Relaxed point defects in SrTiO3 (Pm-3m)

Each is one defect in a periodic cell, named by the atoms that it adds and removes. Nearby atoms may have rearranged, and its site needn't be the most stable one. Unless it was free, the lattice is the bulk crystal's, which may come from another functional.

One O vacancy (O47Sr16Ti16), relaxed in HSE06:
79
Lattice="-7.7893 -7.7893 0 0 7.7893 7.7893 -7.7893 0 -7.7893" pbc="T T T"
Ti -13.468 -5.842 -5.842
O -11.71 -5.842 -5.842
O -9.764 -3.905 -5.842
Ti -9.721 -1.959 -5.842
O -9.542 0.053 -5.842
O -6.036 0.053 -5.842
O -9.764 -5.842 -3.905
Sr -11.644 -3.853 -3.853
Sr -7.789 -3.884 -3.884
O -13.618 -1.95 -3.897
O -9.75 -1.944 -3.897
Sr -11.724 -0.042 -3.853
O -9.542 1.947 -3.948
O -6.036 1.947 -3.948
Sr -7.789 -0.063 -3.832
Ti -9.721 -5.842 -1.959
O -13.618 -3.897 -1.95
O -9.75 0.002 -1.95
O -5.829 0.002 -1.95
O -9.75 -3.897 -1.944
Ti -13.629 -1.947 -1.947
O -11.684 -1.947 -1.947
Ti -9.739 -1.947 -1.947
O -7.789 -1.947 -1.947
Ti -5.84 -1.947 -1.947
O -3.895 -1.947 -1.947
O -13.618 0.002 -1.944
O -1.96 0.002 -1.944
Ti -9.721 1.947 -1.936
Ti -5.858 1.947 -1.936
O -3.895 1.947 -1.947
O -7.789 1.947 -1.849
Sr -7.789 -3.832 -0.063
Sr -11.724 -3.853 -0.042
O -9.75 -1.95 0.002
O -5.829 -1.95 0.002
O -13.618 -1.944 0.002
O -1.96 -1.944 0.002
Sr -11.644 -0.042 -0.042
Sr -7.789 -0.011 -0.011
Sr -3.934 -0.042 -0.042
O -9.764 1.947 0.01
O -5.814 1.947 0.01
Sr -7.789 3.905 -0.011
O -9.542 -5.842 0.053
O -6.036 -5.842 0.053
O -9.542 -3.948 1.947
O -6.036 -3.948 1.947
Ti -9.721 -1.936 1.947
Ti -5.858 -1.936 1.947
O -3.895 -1.947 1.947
O -7.789 -1.849 1.947
O -9.764 0.01 1.947
O -5.814 0.01 1.947
Ti -9.683 1.947 1.947
O -7.789 1.947 1.947
Ti -5.896 1.947 1.947
O -3.869 1.947 1.947
Ti -2.11 1.947 1.947
O -5.814 3.885 1.947
O -7.789 5.743 1.947
Ti -5.858 5.831 1.947
O -3.895 5.842 1.947
Sr -7.789 -0.011 3.905
O -5.814 1.947 3.885
Sr -3.934 3.936 3.936
O -5.829 5.845 3.892
O -1.96 5.839 3.892
Sr -3.855 7.748 3.936
Sr 0 3.957 3.957
O -7.789 1.947 5.743
Ti -5.858 1.947 5.831
O -3.895 1.947 5.842
O -5.829 3.892 5.845
O -1.96 3.892 5.839
Ti -1.949 5.842 5.842
O 0 5.842 5.842
Sr -3.855 3.936 7.748
Sr 0 7.727 7.727

N in place of one O atom (NO35Sr12Ti12, charge +1), loosely relaxed in r2SCAN:
60
Lattice="3.907 7.8141 3.907 3.907 3.907 -7.8141 -3.907 7.8141 -3.907" pbc="T T T"
O 0.891 12.296 -9.759
O 1.964 9.887 -7.858
Sr 3.953 11.712 -7.758
O 2.049 13.729 -7.798
Sr -0.086 11.675 -7.671
O 2.026 3.881 -5.889
N 3.993 5.722 -5.861
Ti 1.995 5.81 -5.87
O -1.854 7.813 -5.897
O 2.011 7.766 -5.884
O 3.93 9.675 -5.862
O 0.045 9.805 -5.893
Ti 1.99 9.785 -5.872
O 0.015 13.544 -5.869
Ti 5.854 13.624 -5.851
Ti 1.965 13.692 -5.886
O 3.938 13.833 -5.869
Ti -1.953 9.736 -5.837
O 2.087 11.72 -5.844
O 5.745 11.731 -5.836
O 1.824 15.622 -5.817
O 3.921 17.4 -5.836
Sr 0.073 7.803 -3.993
Sr 0.054 11.76 -3.953
O 1.942 1.984 -3.903
O 1.896 5.845 -3.882
Sr 3.933 7.81 -3.897
O 5.889 9.724 -3.911
O -1.821 9.782 -3.914
O 1.946 9.781 -3.911
Sr 3.914 11.711 -3.887
O 1.986 13.642 -3.889
O 5.807 13.693 -3.932
Sr 3.895 15.597 -3.873
O -1.991 6.011 -3.847
O -1.736 3.929 -1.978
Ti -1.938 5.711 -1.952
Ti 1.932 5.885 -1.969
O -0.052 6.152 -1.952
O 2.155 7.811 -1.965
Ti 2.004 9.738 -1.951
Ti -1.813 9.893 -1.961
O 3.904 9.884 -1.975
O -1.816 11.747 -1.986
Ti 1.976 13.658 -1.963
O -0.007 13.785 -1.991
O 1.819 3.923 -1.933
O 0.014 9.478 -1.932
Ti 5.9 9.757 -1.948
O 1.798 11.713 -1.891
O 3.886 13.562 -1.919
Sr 0.053 3.869 0.013
O 1.936 5.886 0.001
Sr 3.943 7.804 -0.017
O 1.988 9.744 0.011
Sr 0.028 11.728 0.015
Sr 3.958 11.672 -0.04
Ti 1.97 5.871 1.932
O 3.927 9.652 2.006
Sr 3.845 7.754 3.776

N in place of one O atom (NO35Sr12Ti12, charge +3, atomic moments summing to 1.5 μB), loosely relaxed in r2SCAN:
60
Lattice="3.907 7.8141 3.907 3.907 3.907 -7.8141 -3.907 7.8141 -3.907" pbc="T T T"
O 0.838 12.3 -9.732
O 1.949 9.891 -7.86
O 2.039 13.67 -7.864
O 2.024 5.859 -7.801
O -1.925 9.777 -7.802
Sr 3.957 11.712 -7.755
Sr 3.936 15.659 -7.754
Sr -0.104 11.614 -7.564
O 2.002 3.906 -5.878
Ti 1.788 5.845 -5.88
O -1.885 7.814 -5.882
O 2.028 7.771 -5.887
O 3.945 9.674 -5.895
Ti 1.965 9.782 -5.858
Ti 5.827 9.797 -5.88
O 5.784 11.719 -5.857
O 0.032 13.582 -5.877
Ti 5.846 13.627 -5.869
Ti 1.954 13.697 -5.873
O 1.905 15.621 -5.869
O 3.935 17.508 -5.861
N 4.006 5.536 -5.823
Ti -1.997 9.725 -5.826
O 0.038 9.776 -5.818
O 2.063 11.713 -5.848
O 3.95 13.776 -5.834
Sr 0.065 7.806 -3.989
Sr 0.058 11.781 -3.97
Sr 0.047 3.86 -3.906
O 1.98 5.854 -3.929
O -1.976 6.001 -3.863
Sr 3.919 7.862 -3.851
O 5.876 9.748 -3.927
O 2.011 9.774 -3.903
Sr 3.882 11.718 -3.915
O 1.969 13.659 -3.904
Sr 3.856 15.62 -3.896
O -1.941 9.725 -3.846
O -1.804 3.923 -1.964
Ti -1.931 5.708 -1.953
Ti 1.944 5.903 -1.96
O -0.033 6.1 -1.962
O 2.131 7.814 -1.955
O 0.064 9.493 -1.982
Ti -1.654 9.941 -1.951
O -1.816 11.723 -1.982
O 0.002 13.749 -1.99
Ti 1.882 13.661 -1.967
O 1.87 3.913 -1.919
Ti 2.067 9.768 -1.949
O 3.937 9.85 -1.942
Ti 5.924 9.793 -1.947
O 1.854 11.721 -1.895
O 3.885 13.615 -1.948
Sr 0.019 3.92 -0.037
O 1.96 5.871 -0.011
Sr 3.947 7.817 -0.039
O 1.965 9.764 0.014
O 3.92 9.683 1.957
Sr 3.817 7.718 3.704

N in place of one O atom (NO35Sr12Ti12, atomic moments summing to 0.7 μB), relaxed in r2SCAN:
60
Lattice="3.907 7.8141 3.907 3.907 3.907 -7.8141 -3.907 7.8141 -3.907" pbc="T T T"
Ti 1.943 9.762 -9.768
O 1.888 11.739 -9.756
O 1.968 9.758 -7.814
Sr -0.005 11.709 -7.784
O 2.009 13.683 -7.799
O 2.02 3.93 -5.873
Ti 1.934 5.864 -5.865
N 3.908 5.864 -5.873
O 2.012 7.797 -5.852
O 5.803 7.792 -5.87
O 0.014 9.73 -5.899
Ti 1.964 9.775 -5.86
O 3.907 9.789 -5.853
O 1.946 11.714 -5.862
Ti 1.957 13.677 -5.873
O 3.908 13.68 -5.874
Ti -1.95 9.762 -5.845
Ti 5.858 13.674 -5.847
O 1.936 15.632 -5.841
O 3.907 17.553 -5.838
O 1.933 1.978 -3.905
Sr -0.003 3.903 -3.9
O -1.978 5.884 -3.906
O 1.88 5.853 -3.892
Sr 0.003 7.813 -3.908
Sr 3.908 7.83 -3.879
O -1.85 9.753 -3.921
O 1.95 9.765 -3.908
O 5.875 9.756 -3.907
Sr 0.003 11.727 -3.914
Sr 3.901 11.723 -3.912
O 1.944 13.66 -3.914
O 5.777 13.689 -3.921
Sr 3.898 15.626 -3.911
O -1.937 3.916 -1.971
O 3.905 5.848 -1.982
Ti 1.952 5.868 -1.968
Ti -1.933 9.765 -1.951
O 3.931 9.815 -1.971
O -0.023 13.637 -1.963
Ti 1.954 13.669 -1.961
O 1.916 15.624 -1.978
O 0.003 1.959 -1.894
O 1.951 3.907 -1.942
O -0.013 5.908 -1.942
O 2 7.819 -1.95
O 0.043 9.754 -1.926
Ti 1.954 9.773 -1.945
Ti 5.865 9.765 -1.947
O 1.949 11.721 -1.942
O 3.865 13.679 -1.949
Sr 0.004 3.924 -0.032
O 1.946 5.86 -0.001
Sr 0.009 7.818 0.005
Sr 3.907 7.813 0
O 1.995 9.761 0.009
Sr 0.007 11.72 0.006
Sr 0.002 15.611 -0.029
Ti 1.95 5.864 1.948
O 1.964 7.811 1.958

N in place of one O atom (NO35Sr12Ti12, charge +2, atomic moments summing to 0.7 μB), loosely relaxed in r2SCAN:
60
Lattice="3.907 7.8141 3.907 3.907 3.907 -7.8141 -3.907 7.8141 -3.907" pbc="T T T"
O 0.781 12.407 -9.748
O 1.974 9.902 -7.867
O 1.984 5.869 -7.802
Sr 3.958 11.698 -7.762
O 2.044 13.701 -7.826
Sr 3.928 15.641 -7.772
Sr -0.101 11.627 -7.631
O 2.017 3.888 -5.883
Ti 1.859 5.821 -5.877
N 4.005 5.772 -5.85
O -1.852 7.812 -5.891
O 1.972 7.778 -5.894
O 3.936 9.646 -5.871
O 0.04 9.807 -5.861
Ti 1.975 9.775 -5.87
O 0.026 13.55 -5.857
Ti 1.96 13.685 -5.887
Ti -1.973 9.723 -5.836
O 2.09 11.715 -5.848
O 5.751 11.719 -5.829
O 3.951 13.807 -5.838
O 1.86 15.617 -5.833
O 3.935 17.445 -5.837
Sr 0.068 7.804 -3.991
Sr 0.062 11.755 -3.96
O 1.953 1.971 -3.9
O 1.992 5.854 -3.92
O -1.997 6.019 -3.85
Sr 3.928 7.844 -3.876
O 5.89 9.724 -3.918
O -1.876 9.751 -3.888
O 1.971 9.782 -3.906
Sr 3.895 11.702 -3.904
O 1.99 13.639 -3.889
Sr 3.869 15.612 -3.887
O -1.761 3.915 -1.973
Ti -1.93 5.698 -1.957
Ti 1.942 5.888 -1.964
O -0.031 6.113 -1.981
O 2.154 7.809 -1.967
Ti 2.024 9.745 -1.956
Ti -1.746 9.916 -1.963
O 3.917 9.869 -1.962
O -1.753 11.747 -1.994
Ti 1.922 13.657 -1.97
O 0.002 13.793 -2
O 1.844 3.92 -1.933
O 0.038 9.467 -1.945
Ti 5.913 9.775 -1.949
O 1.81 11.714 -1.874
O 3.885 13.564 -1.915
Sr 0.039 3.904 -0.012
O 1.94 5.885 -0.009
Sr 3.948 7.807 -0.032
O 1.979 9.738 0.021
Sr 3.955 11.666 -0.017
Ti 1.946 5.867 1.934
Ti 1.949 9.706 1.95
O 3.926 9.651 1.986
Sr 3.818 7.721 3.754

Sb in place of one Ti atom (O36SbSr12Ti11, charge +1), loosely relaxed in r2SCAN:
60
Lattice="3.907 7.8141 3.907 3.907 3.907 -7.8141 -3.907 7.8141 -3.907" pbc="T T T"
O 1.949 7.818 -9.767
O 0.001 9.769 -9.765
Sr 3.883 7.83 -7.837
O 1.959 9.764 -7.818
Sr -0.026 11.7 -7.786
Sr 3.929 11.701 -7.79
O 1.947 13.673 -7.814
Sr 3.931 15.643 -7.789
O 0.002 5.87 -5.861
Ti 1.911 5.858 -5.864
O 3.905 5.855 -5.87
O 1.956 7.813 -5.863
O 5.86 7.816 -5.856
Ti -1.959 9.764 -5.902
O -0.002 9.767 -5.87
Ti 1.948 9.766 -5.857
O 3.91 9.775 -5.86
O 1.951 11.722 -5.86
O 0.002 13.675 -5.852
O 3.909 13.673 -5.867
Ti 5.859 13.673 -5.86
O 1.956 15.629 -5.857
Ti 1.955 13.675 -5.819
O 1.946 1.958 -3.904
Sr 0.007 3.903 -3.911
O 1.952 5.865 -3.91
Sr 0.026 7.792 -3.932
Sr 3.877 7.833 -3.883
O -1.947 9.77 -3.908
O 1.954 9.763 -3.905
O 5.863 9.771 -3.909
Sr 0.023 11.742 -3.937
Sr 3.897 11.724 -3.904
O 1.96 13.669 -3.91
O 5.854 13.672 -3.911
Sr 3.902 15.623 -3.9
O 1.956 3.905 -1.956
O -0.003 5.852 -1.954
Ti 1.956 5.859 -1.958
O -1.952 7.812 -1.958
O 1.949 7.815 -1.953
Sb -1.956 9.767 -1.955
Ti 1.993 9.768 -1.95
O 3.904 9.757 -1.954
Ti 5.883 9.767 -1.977
O 1.962 11.722 -1.956
O 5.85 11.72 -1.952
O -0.002 13.673 -1.956
O 1.951 15.627 -1.958
O -0.003 1.955 -1.949
Ti -1.942 5.828 -1.941
O 0 9.773 -1.945
Ti 1.929 13.674 -1.93
O 1.947 5.864 0.002
Sr 3.909 7.816 -0.008
O 1.958 9.77 0.002
O 1.95 13.67 0.001
Ti 1.939 5.892 1.94
O 1.957 7.809 1.953
Sr 3.884 7.799 3.884

Sb in place of one Ti atom (O36SbSr12Ti11, charge -1), loosely relaxed in r2SCAN:
60
Lattice="3.907 7.8141 3.907 3.907 3.907 -7.8141 -3.907 7.8141 -3.907" pbc="T T T"
Ti 1.933 9.758 -9.754
Sb 1.936 13.695 -9.781
O -0.007 9.857 -9.671
O 1.869 7.822 -9.636
Sr 3.829 7.869 -7.858
O 2.098 9.899 -7.832
Sr -0.085 11.691 -7.81
Sr 3.916 11.704 -7.788
O 1.817 13.399 -7.77
Sr 3.94 15.671 -7.769
O 0.046 9.685 -6.119
O 2.057 7.805 -5.981
O 3.904 13.618 -5.996
O 2.013 15.615 -6.045
O 3.746 5.55 -5.882
Ti 1.902 5.87 -5.903
Ti -1.976 9.795 -5.898
Ti 1.907 9.795 -5.876
Ti 5.823 9.776 -5.86
Ti 1.933 13.71 -5.873
O -0.045 5.926 -5.763
O 3.895 9.868 -5.754
O 1.882 11.697 -5.698
O 5.815 7.988 -5.403
O -1.552 9.791 -4.085
Sr -0.001 7.768 -3.962
Sr -0.024 3.943 -3.897
O 1.994 6.011 -3.877
Sr 3.814 7.842 -3.872
O 1.783 9.611 -3.899
O 5.941 10.066 -3.864
Sr 3.878 11.74 -3.919
Sr 0.033 11.79 -3.95
O 5.712 13.56 -3.904
O 2.048 13.776 -3.928
Sr 3.866 15.626 -3.936
O 2.013 3.9 -2.109
O -1.831 7.765 -2.136
O 3.879 9.637 -2.078
O 2.005 11.705 -2.103
O -0.004 13.63 -2.056
O -0.004 5.756 -2.029
Ti 1.925 5.884 -1.967
Ti 1.949 9.801 -1.963
Ti 5.816 9.824 -1.984
Ti 1.925 13.705 -1.962
O 1.867 15.608 -1.888
O 0.007 2.041 -1.765
O 3.894 5.926 -1.845
O 1.87 7.791 -1.781
O 5.655 11.7 -1.763
O 0.055 9.804 -1.676
O 1.847 5.651 0.026
Sr 3.889 7.824 -0.023
O 5.737 9.606 -0.037
O 2.124 9.924 0.025
O 1.858 13.544 -0.01
O 2.036 7.858 1.81
Ti 1.946 9.752 1.925
Sr 3.901 7.794 3.855

Bi in place of one Ti atom (BiO36Sr12Ti11, charge +1), loosely relaxed in r2SCAN:
60
Lattice="3.907 7.8141 3.907 3.907 3.907 -7.8141 -3.907 7.8141 -3.907" pbc="T T T"
Ti 1.972 9.714 -9.747
Sr -0.007 7.807 -7.797
O 1.969 9.746 -7.82
Sr -0.035 11.691 -7.773
Sr 3.936 11.694 -7.783
Sr 3.94 15.643 -7.779
O 1.928 13.663 -7.746
O -0.005 5.883 -5.856
Ti 1.881 5.856 -5.864
O 3.836 5.85 -5.887
O 1.948 7.816 -5.858
Ti -1.958 9.763 -5.931
O 0.004 9.772 -5.895
Ti 1.945 9.766 -5.855
O 3.911 9.798 -5.86
Ti 5.839 9.818 -5.881
O 3.909 13.668 -5.867
Ti 5.858 13.672 -5.861
O 5.85 15.622 -5.862
O 3.903 17.567 -5.856
O 5.864 7.885 -5.838
O 1.943 11.718 -5.84
O -0.004 13.673 -5.825
Ti 1.955 13.676 -5.791
O 1.954 15.63 -5.842
O -1.933 9.781 -3.978
Sr 0.031 11.749 -3.951
Sr 0.014 3.9 -3.915
O 1.943 5.875 -3.905
Sr 0.038 7.785 -3.943
Sr 3.863 7.842 -3.872
O 1.965 9.755 -3.909
O 5.869 9.794 -3.903
Sr 3.894 11.726 -3.9
O 1.967 13.663 -3.902
O 5.837 13.673 -3.914
O 1.964 3.91 -1.974
O -0.004 5.826 -1.955
Ti 1.959 5.858 -1.959
O -1.952 7.74 -1.975
O 1.957 7.811 -1.958
O 3.911 9.744 -1.957
Bi -1.955 9.764 -1.956
Ti 5.895 9.768 -1.99
O 1.983 11.724 -1.966
O 0.004 13.688 -1.959
O 1.953 15.627 -1.973
O -0.004 1.961 -1.95
O 0.069 9.781 -1.93
Ti 2.023 9.769 -1.949
O 5.83 11.719 -1.942
Ti 1.917 13.675 -1.916
Sr -0.032 3.932 -0.031
O 1.937 5.881 0.005
Sr 3.91 7.819 -0.013
O 1.975 9.77 0.005
O 5.847 9.778 -0.005
O 1.944 13.645 -0.004
O 1.963 7.817 1.955
Sr 3.873 7.798 3.872

Bi in place of one Ti atom (BiO36Sr12Ti11, charge -1), loosely relaxed in r2SCAN:
60
Lattice="3.907 7.8141 3.907 3.907 3.907 -7.8141 -3.907 7.8141 -3.907" pbc="T T T"
Ti 1.94 9.752 -9.767
O -0.014 9.811 -9.655
O 1.88 7.798 -9.626
Sr -0.113 11.68 -7.854
Sr 3.79 7.865 -7.85
O 2.127 9.897 -7.835
Sr 3.914 11.698 -7.786
O 1.71 13.319 -7.674
Sr 3.934 15.685 -7.743
O 0.049 9.696 -6.189
O 3.7 5.647 -6.088
O 2.012 7.813 -5.976
O 3.902 13.625 -6.043
O 1.995 15.618 -6.041
Ti 1.877 5.861 -5.91
Ti -1.978 9.796 -5.906
Ti 1.892 9.796 -5.88
Ti 5.807 9.803 -5.857
Ti 1.931 13.696 -5.881
O -2.022 7.801 -5.769
O 1.775 3.901 -5.65
O -0.049 5.925 -5.743
O 3.888 9.879 -5.738
O 1.894 11.686 -5.634
O 5.785 8.052 -5.333
O -1.46 9.882 -4.142
Sr -0.003 7.753 -3.978
Sr 0.054 11.838 -3.963
Sr -0.007 3.951 -3.903
O 2.035 6.011 -3.888
Sr 3.786 7.847 -3.869
O 1.752 9.593 -3.882
O 5.954 10.111 -3.853
Sr 3.87 11.737 -3.925
O 5.618 13.561 -3.916
O 2.063 13.784 -3.912
Sr 3.856 15.614 -3.946
O -1.844 7.664 -2.227
O 2.019 3.903 -2.147
O 3.898 9.65 -2.105
O 2.028 11.704 -2.124
O -0.004 13.635 -2.061
O 0.007 5.73 -2.044
Ti 1.932 5.868 -1.97
Bi -1.954 9.831 -1.992
Ti 1.956 9.795 -1.959
Ti 5.819 9.812 -1.993
Ti 1.915 13.692 -1.962
O 3.88 5.927 -1.77
O 1.9 7.775 -1.778
O 0.025 2.028 -1.69
O 0.177 9.811 -1.5
O 1.807 5.636 0.044
Sr 3.897 7.827 -0.02
O 5.704 9.62 -0.028
O 1.848 13.475 -0.027
O 2.251 9.909 0.056
O 2.031 7.854 1.799
Ti 1.944 9.763 1.919
Sr 3.902 7.791 3.839

Bi in place of one Ti atom (BiO36Sr12Ti11, atomic moments summing to 1 μB), loosely relaxed in r2SCAN:
60
Lattice="3.907 7.8141 3.907 3.907 3.907 -7.8141 -3.907 7.8141 -3.907" pbc="T T T"
O -0.008 9.743 -9.657
O 1.93 7.793 -9.626
Sr 3.855 7.855 -7.856
O 2.087 9.93 -7.838
Sr -0.079 11.635 -7.798
Sr 3.948 15.653 -7.755
O 1.651 13.408 -7.68
O 3.761 5.87 -6.196
O 0.018 9.759 -6.062
O 3.896 13.658 -6.057
O 1.936 7.832 -6.002
O 1.957 15.618 -6.013
Ti 1.893 5.858 -5.881
Ti -1.972 9.761 -5.901
Ti 5.831 9.808 -5.883
Ti 1.919 9.774 -5.844
Ti 1.971 13.677 -5.821
O 1.922 3.916 -5.698
O -0.02 5.891 -5.735
O -1.959 7.824 -5.708
O 3.9 9.8 -5.748
O 1.954 11.704 -5.656
O -0.02 13.682 -5.659
O 5.875 7.957 -5.52
O -1.657 10.035 -4.043
Sr 0.018 3.917 -3.918
O 2.094 6.016 -3.921
Sr 0.035 7.77 -3.947
Sr 3.872 7.857 -3.867
O 1.813 9.613 -3.894
O 5.952 9.987 -3.882
Sr 3.89 11.71 -3.897
Sr 0.076 11.803 -3.923
O 5.627 13.545 -3.936
O 2.081 13.805 -3.897
Sr 3.896 15.622 -3.897
O -1.97 7.671 -2.296
O 1.951 3.924 -2.159
O 0.005 5.828 -2.067
O 3.925 9.737 -2.08
O 1.984 11.712 -2.117
O 0.007 13.699 -2.065
Ti 1.987 5.85 -1.97
Bi -1.953 9.769 -1.954
Ti 5.883 9.774 -1.991
Ti -1.925 5.819 -1.931
Ti 2.012 9.766 -1.933
Ti 1.931 13.665 -1.917
O 0.009 1.969 -1.759
O 1.97 7.796 -1.813
O 0.144 9.758 -1.619
O 1.819 5.698 0.024
Sr 0.053 7.772 0.041
Sr 3.917 7.818 -0.01
O 5.731 9.636 -0.012
O 2.186 9.896 0.029
O 1.86 13.454 -0.026
O 1.975 7.833 1.811
Ti 1.953 9.767 1.954
Sr 3.864 7.787 3.846

Sn in place of one Ti atom (O36SnSr12Ti11), relaxed in r2SCAN:
60
Lattice="3.907 7.8141 3.907 3.907 3.907 -7.8141 -3.907 7.8141 -3.907" pbc="T T T"
Sr 3.884 7.828 -7.835
O 1.962 9.75 -7.814
Sr -0.023 11.7 -7.793
Sr 3.925 11.706 -7.795
O 1.941 13.67 -7.758
O -0.006 5.877 -5.857
Ti 1.932 5.858 -5.862
O 3.851 5.856 -5.871
O 1.944 7.818 -5.858
O 5.86 7.873 -5.854
Ti -1.957 9.766 -5.882
O 0.004 9.773 -5.883
Ti 1.95 9.766 -5.859
O 3.906 9.79 -5.866
Ti 5.852 9.786 -5.868
O 3.909 13.67 -5.86
Ti 5.858 13.674 -5.86
O 5.853 15.621 -5.861
O 3.903 17.569 -5.86
O 1.944 11.717 -5.846
O -0.004 13.67 -5.837
Ti 1.954 13.674 -5.84
O 1.95 15.629 -5.844
O -1.944 9.772 -3.964
O 1.949 1.964 -3.912
O 1.942 5.871 -3.905
Sr 0.022 7.794 -3.928
Sr 3.882 7.832 -3.885
O 1.968 9.757 -3.911
O 5.862 9.787 -3.903
Sr 0.021 11.738 -3.928
Sr 3.901 11.724 -3.904
Sr 7.791 11.706 -3.928
O 1.959 13.663 -3.902
O 5.844 13.673 -3.911
Sr 3.901 15.623 -3.903
O 1.964 3.911 -1.969
O 0.001 5.836 -1.95
Ti 1.953 5.859 -1.956
O -1.952 7.756 -1.963
O 1.962 7.81 -1.957
O 3.912 9.749 -1.955
Sn -1.953 9.767 -1.954
Ti 1.972 9.766 -1.952
Ti 5.869 9.766 -1.963
O 1.979 11.722 -1.962
O 0.003 13.689 -1.956
O 1.958 15.626 -1.969
Ti -1.947 5.842 -1.947
O 0.056 9.774 -1.946
O 5.835 11.719 -1.945
Ti 1.943 13.673 -1.945
O 1.943 5.878 -0.001
Sr 3.912 7.817 -0.003
O 1.968 9.768 0.003
Sr 0.019 11.733 0.02
Sr 3.912 11.716 -0.003
O 1.949 13.653 -0.004
O 1.958 7.821 1.953
O 3.904 9.772 1.951

Sn in place of one Ti atom (O36SnSr12Ti11, charge +2), loosely relaxed in r2SCAN:
60
Lattice="3.907 7.8141 3.907 3.907 3.907 -7.8141 -3.907 7.8141 -3.907" pbc="T T T"
Ti 1.927 9.666 -9.771
O 1.36 11.888 -9.752
O 1.972 9.823 -7.851
O 2.075 5.87 -7.781
O 2.043 13.729 -7.772
Sr 3.953 15.656 -7.745
Sr -0.057 11.66 -7.642
Ti 1.83 5.819 -5.87
O 0.024 5.95 -5.86
O 2.178 7.775 -5.869
O 5.609 7.892 -5.874
O 0.036 9.699 -5.877
Ti -1.974 9.766 -5.869
Ti 1.982 9.766 -5.865
Ti 5.817 9.8 -5.877
O 3.915 9.916 -5.877
O 1.934 11.726 -5.853
Ti 1.964 13.698 -5.852
O 3.886 17.464 -5.864
O 4.122 5.182 -5.834
O 0.005 13.643 -5.839
O 3.953 13.709 -5.783
O 1.916 15.618 -5.813
Sr 0.077 7.824 -3.97
Sr 0.057 11.772 -3.996
O 1.97 1.986 -3.901
Sr 0.023 3.885 -3.906
O -1.98 5.946 -3.895
O 2.029 5.872 -3.942
O -1.893 9.794 -3.945
O 1.996 9.776 -3.911
O 5.865 9.77 -3.915
Sr 3.879 11.72 -3.922
O 1.966 13.642 -3.888
Sr 3.861 15.633 -3.9
Sr 3.9 7.875 -3.834
O 0.015 1.961 -1.958
O -1.878 3.942 -1.97
O 1.9 3.937 -1.965
Ti 1.962 5.913 -1.961
O -0.058 6.081 -1.99
O 2.046 7.819 -1.958
O 0.104 9.646 -1.958
Ti 5.884 9.78 -1.958
Sn -1.818 9.9 -1.957
O 5.746 11.706 -1.965
O -0.017 13.592 -1.971
Ti 1.882 13.68 -1.958
O 1.908 15.619 -1.992
O 3.919 9.741 -1.934
Ti 2.035 9.786 -1.949
O 2.004 11.731 -1.911
Sr -0.005 3.97 -0.075
O 1.931 5.889 -0.014
Sr 3.923 7.826 -0.029
O 1.966 9.784 0.03
Sr 0.058 7.824 0.052
O 1.995 7.832 1.947
Ti 1.97 9.729 1.957
Sr 3.854 7.758 3.768

V in place of one Ti atom (O36Sr12Ti11V, charge -1, atomic moments summing to 1.8 μB), loosely relaxed in r2SCAN:
60
Lattice="3.907 7.8141 3.907 3.907 3.907 -7.8141 -3.907 7.8141 -3.907" pbc="T T T"
Sr 0.002 11.719 -11.717
O 1.956 5.86 -7.809
Sr 3.909 7.815 -7.809
O 1.952 9.752 -7.806
Sr -0.001 11.719 -7.82
O 1.951 13.673 -7.804
O 0.001 5.864 -5.861
Ti 1.971 5.861 -5.854
O 3.895 5.856 -5.864
O 1.952 7.816 -5.853
O 5.86 7.866 -5.858
O -0.001 9.766 -5.855
Ti 1.96 9.767 -5.869
O 3.898 9.786 -5.855
O 1.941 11.717 -5.857
Ti 1.946 13.672 -5.878
O 3.9 13.671 -5.868
O 1.945 15.629 -5.857
O 5.859 15.611 -5.86
O 3.897 17.566 -5.857
Ti -1.948 9.768 -5.843
O 1.961 5.863 -3.907
Sr -0.007 7.813 -3.907
Sr 3.91 7.813 -3.91
O -1.952 9.768 -3.917
O 1.943 9.764 -3.907
O 5.861 9.784 -3.899
Sr -0.003 11.722 -3.904
Sr 3.909 11.721 -3.908
O 1.956 13.674 -3.908
Sr 3.908 15.627 -3.911
O 1.964 3.91 -1.958
O 0.007 5.841 -1.959
Ti -1.962 5.886 -1.962
O 3.907 5.861 -1.961
O -1.952 7.761 -1.954
O 1.953 7.811 -1.963
V -1.955 9.767 -1.954
O 0.01 9.771 -1.951
Ti 1.935 9.765 -1.96
O 3.906 9.763 -1.956
O 1.961 11.722 -1.966
O 0.008 13.689 -1.957
Ti 1.961 13.674 -1.962
O 1.959 15.626 -1.96
O 0.005 1.956 -1.946
Ti 1.945 5.86 -1.946
Ti 5.852 9.766 -1.945
O 5.851 11.719 -1.943
O 1.954 5.875 -0.009
Sr 0 7.813 -0.002
Sr 3.902 7.813 0.001
O 1.952 9.767 -0.005
O 5.856 9.767 0.002
Sr 0 11.721 -0.001
Sr 3.901 11.72 -0.002
O 1.952 13.657 -0.009
Ti 1.959 5.834 1.959
O 1.957 7.83 1.955
Ti 1.952 9.767 1.952
